Relaxed structures: Fd-3m MgSc2S4(100) on Fd-3m MgIn2S4(100)

1 cell of MgSc2S4(100) on 1 of MgIn2S4(100), with [011] along [011]; the film is strained by +1.2% and +1.2% in the plane and −1.5% along its normal. The learned potential PET-MAD placed the film on the substrate, for up to three pairs of terminations. DFT then relaxed up to 6 Å on each side of the interface, with the rest of the substrate held and the rest of the film rigid, and the same atoms of each slab alone.

The interface (14 In, 14 Mg, 56 S and 14 Sc atoms), relaxed in r2SCAN+rVV10:
98
Lattice="7.6116 0 0 0 7.6116 0 0 0 51.2" pbc="T T F"
S 5.643 0.516 6.638
S 2.024 3.241 7.086
In 3.841 1.773 7.41
Mg 6.57 0.063 8.776
In 1.961 3.844 9.527
S 3.935 5.583 9.528
S 7.596 5.63 9.783
S 3.897 1.944 9.945
S 7.507 2.088 9.89
In 5.653 3.881 10.142
Mg 3.842 7.392 11.184
S 1.859 3.844 12.272
In 0.074 1.936 12.474
In 0.106 5.737 12.467
S 5.882 7.595 12.549
S 1.84 0.024 12.554
S 5.902 3.853 12.618
Mg 3.806 3.806 13.825
S 0 1.8 15.098
S 0 5.811 15.098
In 1.903 0 15.17
In 5.709 0 15.17
S 3.806 1.8 15.243
S 3.806 5.811 15.243
Mg 0 3.806 16.516
S 2.006 0 17.789
S 5.606 0 17.789
In 3.806 1.903 17.861
S 2.006 3.806 17.934
S 5.606 3.806 17.934
In 3.806 5.709 17.861
Mg 0 0 19.207
S 3.808 2.011 20.479
In 1.905 3.806 20.549
In 5.712 3.806 20.545
S 3.808 5.601 20.478
S 0.002 2.009 20.619
S 0.002 5.603 20.619
Mg 3.818 0 21.888
In 7.606 1.901 23.233
S 1.795 3.806 23.168
S 5.822 3.807 23.161
In 7.606 5.712 23.233
S 1.795 0.001 23.297
S 5.804 0.001 23.321
Mg 3.81 3.807 24.566
In 1.925 0.001 25.899
Sc 5.709 0.001 25.916
S 7.609 1.777 25.851
S 7.609 5.836 25.851
S 3.86 1.794 25.962
S 3.86 5.82 25.962
Mg 0.05 3.806 27.211
S 2.1 0.001 28.506
S 5.61 0.002 28.483
Sc 3.859 1.915 28.539
Sc 3.86 5.7 28.54
S 2.091 3.808 28.576
S 5.62 3.807 28.582
Mg 0.045 0.001 29.833
S 3.851 2.049 31.105
Sc 1.946 3.808 31.144
Sc 5.758 3.805 31.15
S 3.853 5.565 31.106
S 0.047 2.046 31.192
S 0.045 5.567 31.192
Mg 3.854 0.003 32.453
S 1.808 3.816 33.716
S 5.897 3.794 33.719
S 1.809 0.011 33.806
Sc 0.047 1.901 33.764
Sc 0.048 5.707 33.761
S 5.898 7.6 33.805
Mg 3.851 3.811 35.071
S 0.035 1.764 36.336
S 0.056 5.853 36.333
Sc 1.948 0.002 36.381
Sc 5.754 0.005 36.377
S 3.839 1.764 36.423
S 3.863 5.854 36.425
Mg 0.048 3.809 37.688
S 5.623 0.048 38.941
S 2.128 3.945 38.944
S 2.17 7.597 38.924
Sc 3.864 1.97 38.956
Sc 3.973 5.739 39.068
S 5.675 3.798 39.184
Mg 0.097 7.439 40.129
S 0.21 2.017 41.381
S 3.591 2.107 41.427
Sc 1.892 3.988 41.396
S 3.89 5.538 41.728
Sc 5.7 3.417 41.852
S 7.575 5.667 41.922
Mg 3.752 0.264 43.1
Sc 0.037 0.364 43.307
S 5.664 1.678 43.861
S 1.946 0.364 44.589

The strained slab of Fd-3m MgSc2S4(100) alone (7 Mg, 28 S and 14 Sc atoms), relaxed in r2SCAN+rVV10:
49
Lattice="7.6116 0 0 0 7.6116 0 0 0 33.6" pbc="T T F"
S 7.278 1.889 7.293
S 5.953 5.612 8.002
Sc 7.283 7.591 8.561
Mg 7.395 3.717 8.763
S 1.989 7.539 9.942
Sc 4.253 5.653 10.003
S 2.128 3.852 10.135
S 5.647 0.163 10.506
Sc 3.68 1.848 10.457
S 5.565 3.544 10.451
Mg 0.24 0.057 11.736
S 3.866 5.63 12.691
Sc 1.922 3.932 12.792
S 3.713 2.08 12.917
Sc 5.689 3.822 12.92
S 0.001 5.582 12.928
S 0.063 2.126 12.951
Mg 3.861 0.002 14.185
S 1.816 3.815 15.447
S 1.816 0.01 15.538
Sc 0.055 1.9 15.495
S 5.905 3.793 15.45
Sc 0.056 5.706 15.492
S 5.906 7.599 15.537
Mg 3.859 3.81 16.802
Sc 1.956 0.001 18.113
Sc 5.761 0.004 18.109
S 0.043 1.763 18.068
S 0.064 5.852 18.065
S 3.847 1.763 18.154
S 3.871 5.853 18.157
Mg 0.056 3.808 19.42
S 5.631 0.047 20.672
Sc 3.871 1.969 20.687
S 2.136 3.944 20.675
S 2.178 7.596 20.655
Sc 3.981 5.738 20.799
S 5.683 3.797 20.916
Mg 0.105 7.438 21.86
S 0.218 2.016 23.112
Sc 1.899 3.987 23.127
S 3.599 2.106 23.159
S 3.897 5.537 23.459
Sc 5.708 3.416 23.583
S 7.583 5.666 23.653
Mg 3.76 0.263 24.831
Sc 0.045 0.363 25.039
S 5.671 1.677 25.592
S 1.954 0.363 26.321
